Relaxed surfaces of CdTe (P63mc)

Miller indices refer to the conventional cell with roughly a = 4.6 Å, c = 30.3 Å. A slab's termination, or an adsorbate's site, needn't be the most stable one. Unless it was free, the lattice is the bulk crystal's, which may come from another functional.

A (11-20) slab (40 Cd and 40 Te atoms), relaxed in r2SCAN:
80
Lattice="8.0292 0 0 0 30.3128 0 0 0 23.6513" pbc="T T F"
Te 3.876 2.861 6.997
Te 6.481 6.634 6.979
Te 1.366 10.392 7.026
Te 6.793 14.277 6.985
Te 4.153 18.018 6.997
Te 1.549 21.79 6.979
Te 6.663 25.549 7.026
Te 1.236 29.433 6.985
Cd 3.647 0.221 7.797
Cd 6.275 3.992 7.787
Cd 0.808 7.796 7.804
Cd 7.03 11.64 7.758
Cd 4.382 15.377 7.797
Cd 1.754 19.148 7.787
Cd 7.221 22.952 7.804
Cd 0.999 26.796 7.758
Cd 2.707 3.715 9.416
Cd 5.362 7.498 9.415
Cd 2.576 11.228 9.42
Cd 7.981 15.07 9.415
Cd 5.322 18.872 9.416
Cd 2.667 22.654 9.415
Cd 5.453 26.384 9.42
Cd 0.048 30.226 9.415
Te 0.015 2.766 9.537
Te 2.648 6.567 9.517
Te 5.291 10.355 9.519
Te 2.632 14.098 9.532
Te 8.014 17.922 9.537
Te 5.381 21.723 9.517
Te 2.738 25.512 9.519
Te 5.397 29.255 9.532
Te 3.977 2.784 11.826
Cd 6.667 3.717 11.826
Te 6.618 6.569 11.826
Cd 1.288 7.492 11.826
Te 1.292 10.355 11.826
Cd 6.635 11.321 11.826
Te 6.692 14.17 11.826
Cd 3.988 15.083 11.826
Te 4.052 17.941 11.826
Cd 1.362 18.874 11.826
Te 1.411 21.725 11.826
Cd 6.742 22.648 11.826
Te 6.737 25.511 11.826
Cd 1.394 26.477 11.826
Te 1.337 29.326 11.826
Cd 4.041 30.239 11.826
Te 0.015 2.766 14.115
Te 2.648 6.567 14.134
Te 5.291 10.355 14.133
Te 2.632 14.098 14.119
Te 8.014 17.922 14.115
Te 5.381 21.723 14.134
Te 2.738 25.512 14.133
Te 5.397 29.255 14.119
Cd 2.707 3.715 14.236
Cd 5.362 7.498 14.236
Cd 2.576 11.228 14.232
Cd 7.981 15.07 14.236
Cd 5.322 18.872 14.236
Cd 2.667 22.654 14.236
Cd 5.453 26.384 14.232
Cd 0.048 30.226 14.236
Cd 0.808 7.796 15.847
Cd 7.221 22.952 15.847
Cd 3.647 0.221 15.854
Cd 6.275 3.992 15.864
Cd 7.03 11.64 15.893
Cd 4.382 15.377 15.854
Cd 1.754 19.148 15.864
Cd 0.999 26.796 15.893
Te 1.366 10.392 16.625
Te 6.663 25.549 16.625
Te 3.876 2.861 16.654
Te 6.481 6.634 16.672
Te 6.793 14.277 16.666
Te 4.153 18.018 16.654
Te 1.549 21.79 16.672
Te 1.236 29.433 16.666

A (11-21) slab (40 Cd and 40 Te atoms), relaxed in r2SCAN with the first 30 atoms held:
80
Lattice="8.0292 0 0 4.0146 30.4012 0 0 0 25.7189" pbc="T T F"
Cd 1.338 7.028 10.729
Te 1.338 9.864 10.946
Cd 6.691 10.809 11.018
Te 6.691 13.64 11.235
Cd 4.015 14.584 11.307
Te 4.015 17.416 11.523
Cd 9.367 18.36 11.596
Te 9.367 21.191 11.812
Cd 6.691 22.14 11.885
Te 6.691 24.976 12.102
Cd 9.367 25.921 12.174
Te 9.367 28.752 12.39
Cd 4.015 29.696 12.463
Te 8.029 2.127 12.679
Cd 2.676 3.071 12.751
Te 2.676 5.902 12.968
Cd 5.353 6.851 13.04
Te 5.353 9.688 13.257
Cd 2.676 10.632 13.329
Te 2.676 13.463 13.546
Cd 8.029 14.407 13.618
Te 8.029 17.239 13.835
Cd 5.353 18.183 13.907
Te 5.353 21.014 14.123
Cd 10.706 21.963 14.196
Te 10.706 24.8 14.413
Cd 5.353 25.744 14.485
Te 5.353 28.575 14.701
Cd 8.029 29.52 14.774
Te 4.015 1.95 14.99
Te 9.434 21.294 7.014
Te 6.6 25.405 7.321
Te 9.265 29.218 7.586
Cd 7.334 22.765 7.77
Te 7.911 2.564 7.886
Te 2.47 6.361 8.22
Cd 8.992 26.515 8.171
Cd 11.667 30.261 8.482
Te 5.485 10.089 8.558
Cd 2.268 3.649 8.774
Te 2.857 13.971 8.8
Te 8.272 17.738 9.049
Cd 4.838 7.453 9.09
Cd 3.115 11.283 9.315
Cd 10.554 22.156 9.323
Te 5.347 21.464 9.483
Cd 8.473 15.06 9.618
Cd 5.855 18.765 9.846
Te 10.694 25.054 9.826
Cd 5.353 25.972 9.753
Cd 8.054 29.814 10.048
Te 5.373 28.848 10.125
Te 4.039 2.264 10.407
Cd 6.728 3.216 10.35
Te 6.682 6.062 10.681
Cd 6.725 2.858 15.131
Te 6.71 5.725 15.261
Cd 1.404 6.621 15.43
Te 1.32 9.501 15.557
Cd 6.626 10.343 15.727
Te 6.702 13.258 15.869
Cd 7.184 22.223 15.89
Cd 3.968 14.127 15.968
Te 3.783 17.017 15.996
Cd 9.118 18.338 16.231
Cd 8.958 25.984 16.235
Cd 11.614 29.7 16.52
Te 9.551 21.022 16.646
Cd 2.243 3.031 16.827
Te 6.564 24.727 16.842
Cd 4.88 6.785 17.077
Te 9.188 28.561 17.188
Cd 3.081 10.581 17.41
Te 7.862 1.874 17.519
Cd 8.559 14.318 17.647
Cd 5.908 17.041 17.564
Te 2.502 5.615 17.819
Te 5.45 9.324 18.065
Te 2.907 13.172 18.404
Te 8.296 16.935 18.662

A (21-30) slab (56 Cd and 56 Te atoms), relaxed in r2SCAN:
112
Lattice="12.2648 0 0 0 30.3128 0 0 0 25.0016" pbc="T T F"
Te 12.064 18.072 6.904
Te 2.48 6.724 7.484
Te 2.855 14.234 7.479
Cd 0.462 15.592 7.628
Te 2.575 25.583 7.583
Te 5.35 10.453 8.041
Te 5.453 21.821 8.064
Te 5.227 29.371 8.054
Cd 2.851 11.636 8.338
Te 8.021 18.063 8.375
Cd 2.988 23.012 8.44
Te 7.809 2.798 8.604
Cd 4.685 7.893 8.746
Cd 4.8 26.722 8.734
Cd 3.046 4.515 8.812
Cd 5.503 19.143 8.797
Te 10.398 6.524 8.909
Te 10.455 25.603 8.926
Te 10.533 14.201 9.027
Cd 8.012 15.495 9.325
Cd 7.391 0.155 9.368
Cd 0.71 18.791 9.353
Te 0.76 29.367 9.421
Cd 0.794 26.541 9.603
Cd 0.682 7.322 9.702
Te 0.837 10.258 9.695
Te 0.902 21.664 9.75
Cd 10.018 3.931 9.84
Cd 10.66 11.589 9.903
Cd 10.754 23.074 9.872
Cd 3.508 15.08 10.092
Te 3.39 17.929 10.119
Cd 3.386 29.878 10.127
Te 3.578 2.556 10.504
Cd 6.067 11.236 10.647
Cd 6.173 22.643 10.644
Te 6.127 6.524 10.714
Cd 6.252 3.63 10.787
Te 6.105 14.109 10.776
Te 6.2 25.498 10.821
Cd 8.78 18.811 10.982
Cd 8.886 7.432 11.07
Cd 8.909 26.43 11.078
Te 8.686 10.287 11.319
Te 8.79 21.678 11.316
Te 8.821 29.268 11.42
Cd 11.42 15.085 11.626
Te 11.395 17.926 11.629
Cd 11.56 30.181 11.61
Te 11.411 2.739 11.934
Te 1.717 6.564 12.24
Cd 1.781 11.263 12.224
Te 1.788 14.126 12.204
Te 1.719 25.524 12.204
Cd 1.759 22.665 12.264
Cd 1.785 3.73 12.412
Cd 4.348 18.887 12.589
Cd 4.373 7.508 12.737
Te 4.414 10.367 12.798
Te 4.416 21.72 12.762
Cd 4.352 26.42 12.777
Te 4.345 29.282 12.798
Te 6.986 17.896 13.068
Te 7.002 2.769 13.373
Cd 6.838 15.024 13.392
Cd 6.978 30.242 13.376
Te 9.576 14.111 13.581
Te 9.607 6.522 13.686
Te 9.711 25.443 13.683
Cd 9.488 11.274 13.923
Cd 9.511 22.588 13.932
Cd 9.617 3.655 14.02
Te 12.197 10.342 14.181
Cd 12.145 18.787 14.214
Te 0.027 29.265 14.225
Te 0.006 21.68 14.288
Cd 12.224 7.486 14.358
Cd 0.065 26.392 14.355
Te 2.554 17.713 14.497
Te 2.742 2.773 14.883
Cd 2.746 14.721 14.875
Cd 2.624 30.237 14.909
Cd 7.643 7.918 15.13
Cd 7.738 26.746 15.099
Cd 8.379 19.087 15.162
Te 5.231 6.507 15.252
Cd 5.45 22.478 15.299
Te 5.296 25.415 15.306
Cd 5.339 11.385 15.399
Cd 5.423 3.635 15.649
Te 5.372 14.211 15.581
Cd 11.006 15.311 15.634
Cd 10.386 0.339 15.677
Te 7.864 29.358 15.974
Te 7.943 10.447 16.076
Te 8 21.681 16.093
Cd 0.629 3.986 16.205
Cd 3.087 19.671 16.19
Cd 1.332 11.566 16.268
Cd 1.448 23.049 16.255
Te 10.589 17.954 16.398
Te 10.376 2.907 16.627
Cd 3.144 7.856 16.562
Cd 3.281 26.793 16.663
Te 0.679 6.664 16.938
Te 0.905 14.214 16.947
Te 0.783 25.61 16.96
Cd 5.67 0.436 17.374
Te 3.557 10.427 17.419
Te 3.653 21.88 17.517
Te 3.277 29.39 17.523
Te 6.333 2.916 18.097

A (11-22) slab (40 Cd and 40 Te atoms), relaxed in r2SCAN with the first 32 atoms held:
80
Lattice="8.0292 0 0 0 30.6652 0 0 0 25.4067" pbc="T T F"
Te 6.691 12.997 10.628
Te 5.353 28.329 10.628
Cd 4.015 13.933 10.771
Cd 0 29.266 10.771
Te 0 1.408 11.2
Te 4.015 16.74 11.2
Cd 2.676 2.344 11.343
Cd 1.338 17.676 11.343
Te 2.676 5.15 11.772
Te 1.338 20.483 11.772
Cd 5.353 6.091 11.916
Cd 6.691 21.424 11.916
Te 5.353 8.903 12.346
Te 6.691 24.236 12.346
Cd 2.676 9.84 12.49
Cd 1.338 25.172 12.49
Te 2.676 12.646 12.919
Te 1.338 27.979 12.919
Cd 0 13.583 13.062
Cd 4.015 28.915 13.062
Te 4.015 1.057 13.491
Te 0 16.39 13.491
Cd 6.691 1.993 13.634
Cd 5.353 17.326 13.634
Te 6.691 4.8 14.064
Te 5.353 20.133 14.064
Cd 1.338 5.741 14.207
Cd 2.676 21.073 14.207
Te 1.338 8.553 14.638
Te 2.676 23.886 14.638
Cd 6.691 9.489 14.781
Cd 5.353 24.822 14.781
Te 2.594 5.677 6.987
Te 1.421 21.009 6.987
Te 5.458 9.702 7.637
Te 6.586 25.034 7.637
Cd 4.715 7.035 7.877
Cd 7.328 22.367 7.877
Te 2.85 13.477 8.243
Te 1.164 28.81 8.243
Cd 3.068 10.734 8.577
Cd 0.946 26.067 8.577
Te 3.769 1.91 8.764
Te 0.246 17.242 8.764
Cd 0.451 14.519 9.127
Cd 3.564 29.851 9.127
Cd 1.483 6.302 9.368
Cd 2.531 21.634 9.368
Te 6.693 5.594 9.478
Te 5.351 20.926 9.478
Cd 6.184 2.866 9.631
Cd 5.86 18.199 9.631
Te 1.339 9.163 10.101
Cd 6.698 10.14 10.094
Te 2.675 24.496 10.101
Cd 5.345 25.472 10.094
Te 6.697 12.342 15.247
Te 5.346 27.674 15.247
Cd 3.939 13.145 15.38
Cd 0.076 28.477 15.38
Te 0.24 0.697 15.636
Te 3.775 16.03 15.636
Cd 4.878 5.859 15.923
Cd 7.166 21.191 15.923
Cd 2.936 1.984 15.957
Cd 1.079 17.317 15.957
Cd 3.103 9.518 16.548
Cd 0.912 24.851 16.548
Te 2.499 4.637 16.583
Te 1.515 19.969 16.583
Te 5.516 8.29 17.071
Cd 0.541 13.224 17.098
Te 6.528 23.623 17.071
Cd 3.474 28.557 17.098
Cd 6.141 0.586 17.194
Cd 5.903 15.918 17.194
Te 2.912 12.02 17.757
Te 1.103 27.352 17.757
Te 3.756 0.433 18.295
Te 0.258 15.766 18.295
